Relaxed structures: Au3In2 with Zn on 5 of 12 Au sites and Ga on 4 of 8 In sites

The cell and atoms relaxed within their starting symmetry. The learned potential PET-MAD chose the sites of any additives.

The crystal (Au7Ga4In4Zn5), relaxed in r2SCAN:
20
Lattice="6.7784 -0.1363 0.0874 -1.5854 7.839 0.1545 -2.5189 -3.7144 7.2128" pbc="T T T"
Zn 2.405 3.977 0.286
Au 2.302 1.154 1.079
Ga 4.402 -0.401 1.291
Ga -0.113 3.986 1.377
Au 4.474 5.158 1.463
Au -0.51 1.424 1.947
Ga 4.051 2.607 2.356
Au 1.778 5.315 2.514
In 1.117 -0.912 2.671
Zn 1.363 2.653 3.362
Zn 3.933 5.187 4.066
In -1.135 1.094 4.658
Au 3.495 2.728 4.901
In 2.821 -2.551 5.074
Au 0.359 -1.202 5.36
In 2.629 0.392 6.057
Au 0.737 2.642 6.088
Ga -1.414 4.046 6.152
Zn -2.031 -1.287 6.573
Zn -3.923 3.874 7.273
